Relaxed crystal structures

TiCrB3 (Cmcm), no spin, relaxed in r2SCAN:
{"group": "Cmcm", "cell": {"a": 3.089, "b": 18.206, "c": 2.983}, "sites": [["Ti", "4c", 0, 0.4269, 0.25], ["Cr", "4c", 0, 0.706, 0.25], ["B", "4c", 0, 0.024, 0.25], ["B", "4c", 0, 0.1211, 0.25], ["B", "4c", 0, 0.8278, 0.25]]}

Ti3V2MoB12 (P6/mmm), relaxed in r2SCAN:
{"group": "P6/mmm", "cell": {"a": 5.231, "c": 6.295}, "sites": [["Ti", "1a", 0, 0, 0], ["Ti", "2c", "1/3", "2/3", 0], ["Mo", "1b", 0, 0, 0.5], ["V", "2d", "1/3", "2/3", 0.5], ["B", "12n", 0.335, 0, 0.2523]]}

Ti2MoCrB8 (R3m), relaxed in r2SCAN:
{"group": "R3m", "cell": {"a": 2.996, "c": 39.429}, "sites": [["Cr", "3a", 0, 0, 0], ["Ti", "3a", 0, 0, 0.0767], ["Ti", "3a", 0, 0, 0.1591], ["Mo", "3a", 0, 0, 0.2402], ["B", "3a", 0, 0, 0.2962], ["B", "3a", 0, 0, 0.9473], ["B", "3a", 0, 0, 0.3695], ["B", "3a", 0, 0, 0.7027], ["B", "3a", 0, 0, 0.4511], ["B", "3a", 0, 0, 0.7846], ["B", "3a", 0, 0, 0.5326], ["B", "3a", 0, 0, 0.8664]]}

TiCrB4 (R-3m), relaxed in r2SCAN:
{"group": "R-3m", "cell": {"a": 2.973, "c": 38.594}, "sites": [["Ti", "6c", 0, 0, 0.0423], ["Cr", "6c", 0, 0, 0.1209], ["B", "6c", 0, 0, 0.1746], ["B", "6c", 0, 0, 0.2496], ["B", "6c", 0, 0, 0.3333], ["B", "6c", 0, 0, 0.4172]]}

Ti2VMoB8 (R3m), relaxed in r2SCAN:
{"group": "R3m", "cell": {"a": 3, "c": 39.763}, "sites": [["V", "3a", 0, 0, 0], ["Ti", "3a", 0, 0, 0.0776], ["Ti", "3a", 0, 0, 0.1591], ["Mo", "3a", 0, 0, 0.2393], ["B", "3a", 0, 0, 0.2948], ["B", "3a", 0, 0, 0.9467], ["B", "3a", 0, 0, 0.3705], ["B", "3a", 0, 0, 0.7032], ["B", "3a", 0, 0, 0.4514], ["B", "3a", 0, 0, 0.7848], ["B", "3a", 0, 0, 0.5323], ["B", "3a", 0, 0, 0.866]]}
